Relaxed structures: Fm-3m AgBr(110) on Fddd Ag2SO4(011)

2 cells of AgBr(110) on 1 of Ag2SO4(011), with [001] along [100]; the film is strained by +0.6% and −0.2% in the plane and +0.0% along its normal. The learned potential PET-MAD placed the film on the substrate, for up to three pairs of terminations. DFT then relaxed up to 6 Å on each side of the interface, with the rest of the substrate held and the rest of the film rigid, and the same atoms of each slab alone.

The interface (42 Ag, 22 Br, 40 O and 10 S atoms), relaxed in r2SCAN+rVV10:
114
Lattice="5.7743 0 0 0 8.098 0 0 0 53.76" pbc="T T F"
O 3.51 0.457 6.644
O 3.679 4.506 6.642
Ag 1.54 1.268 7.013
Ag 5.655 5.317 7.008
O 5.27 1.856 7.585
O 1.922 5.903 7.592
S 4.416 0.644 7.787
S 2.78 4.694 7.79
O 1.896 3.509 7.946
O 5.301 7.558 7.938
O 3.641 0.815 9.058
O 3.562 4.867 9.056
Ag 5.603 3.493 9.312
Ag 1.594 7.54 9.312
Ag 2.846 2.67 10.309
Ag 4.365 6.719 10.309
O 0.85 1.332 10.604
O 0.593 5.382 10.605
O 4.93 2.666 11.68
O 2.288 6.715 11.68
S 0 1.453 11.818
S 1.444 5.502 11.818
O 4.93 0.24 11.956
O 2.288 4.29 11.956
O 0.844 1.578 13.032
O 0.6 5.627 13.032
Ag 2.887 0.299 13.252
Ag 4.331 4.348 13.252
Ag 1.444 3.473 14.34
Ag 0 7.522 14.34
O 3.487 2.194 14.559
O 3.731 6.243 14.559
O 5.175 3.531 15.636
O 2.043 7.58 15.636
S 4.331 2.318 15.774
S 2.887 6.367 15.774
O 5.175 1.106 15.912
O 2.043 5.155 15.912
O 3.487 2.443 16.988
O 3.731 6.492 16.988
Ag 1.444 1.164 17.208
Ag 0 5.213 17.208
Ag 4.331 0.289 18.295
Ag 2.887 4.338 18.295
O 0.844 3.059 18.515
O 0.6 7.108 18.515
O 2.288 0.347 19.591
O 4.93 4.396 19.591
S 0 3.184 19.729
S 1.444 7.233 19.729
O 4.93 1.971 19.867
O 2.288 6.02 19.867
O 0.849 3.313 20.944
O 0.595 7.361 20.944
Ag 2.911 2.111 21.127
Ag 4.307 6.16 21.127
Ag 0.011 1.192 22.302
Ag 1.446 5.241 22.302
O 3.459 4.009 22.513
O 3.77 8.061 22.511
O 2.075 1.39 23.49
O 5.154 5.439 23.487
S 2.857 0.139 23.672
S 4.374 4.188 23.672
O 5.275 3.018 23.773
O 1.957 7.067 23.773
O 3.653 0.257 24.933
O 3.579 4.307 24.933
Ag 1.473 3.369 24.982
Ag 5.758 7.417 24.98
Ag 3.52 1.925 26.59
Ag 3.712 5.975 26.59
Br 0.613 1.459 26.746
Br 0.844 5.508 26.746
Ag 0.705 3.565 28.741
Br 3.605 3.669 28.654
Ag 0.752 7.615 28.742
Br 3.626 7.718 28.654
Br 0.736 1.613 30.737
Ag 3.625 1.656 30.695
Br 0.719 5.662 30.737
Ag 3.605 5.705 30.695
Ag 0.727 3.657 32.734
Br 3.614 3.657 32.734
Ag 0.727 7.706 32.734
Br 3.614 7.706 32.734
Br 0.727 1.632 34.762
Ag 3.614 1.632 34.762
Br 0.727 5.681 34.762
Ag 3.614 5.681 34.762
Ag 0.727 3.657 36.791
Br 3.614 3.657 36.791
Ag 0.727 7.706 36.791
Br 3.614 7.706 36.791
Br 0.727 1.632 38.819
Ag 3.614 1.632 38.819
Br 0.727 5.681 38.819
Ag 3.614 5.681 38.819
Ag 0.727 3.657 40.847
Br 3.614 3.657 40.847
Ag 0.727 7.706 40.847
Br 3.614 7.706 40.847
Ag 3.594 1.624 42.813
Ag 3.594 5.673 42.813
Br 0.719 1.634 42.921
Br 0.719 5.683 42.921
Br 3.615 3.646 44.833
Br 3.615 7.695 44.833
Ag 0.73 3.659 45.122
Ag 0.73 7.708 45.122
Ag 3.626 1.619 46.679
Ag 3.626 5.668 46.679
Br 0.734 1.635 47.065
Br 0.734 5.684 47.065

The strained slab of Fm-3m AgBr(110) alone (22 Ag and 22 Br atoms), relaxed in r2SCAN+rVV10:
44
Lattice="5.7743 0 0 0 8.098 0 0 0 34.56" pbc="T T F"
Br 0.151 1.69 7.009
Br 1.304 5.74 7
Ag 2.645 1.682 7.771
Ag 4.598 5.731 7.786
Ag 0.728 3.713 8.91
Ag 0.733 7.762 8.913
Br 3.609 3.712 9.309
Br 3.618 7.761 9.309
Br 0.784 1.692 11.166
Br 0.67 5.741 11.164
Ag 3.699 1.691 11.31
Ag 3.53 5.741 11.311
Ag 0.726 3.72 13.255
Br 3.613 3.72 13.255
Ag 0.726 7.769 13.255
Br 3.613 7.769 13.255
Br 0.726 1.696 15.284
Ag 3.613 1.696 15.284
Br 0.726 5.745 15.284
Ag 3.613 5.745 15.284
Ag 0.726 3.72 17.312
Br 3.613 3.72 17.312
Ag 0.726 7.769 17.312
Br 3.613 7.769 17.312
Br 0.726 1.696 19.34
Ag 3.613 1.696 19.34
Br 0.726 5.745 19.34
Ag 3.613 5.745 19.34
Ag 0.726 3.72 21.369
Br 3.613 3.72 21.369
Ag 0.726 7.769 21.369
Br 3.613 7.769 21.369
Ag 3.593 1.687 23.335
Ag 3.593 5.736 23.335
Br 0.718 1.697 23.443
Br 0.718 5.746 23.443
Br 3.614 3.71 25.354
Br 3.614 7.759 25.354
Ag 0.729 3.723 25.644
Ag 0.729 7.771 25.644
Ag 3.625 1.682 27.201
Ag 3.625 5.731 27.201
Br 0.733 1.698 27.586
Br 0.733 5.747 27.586
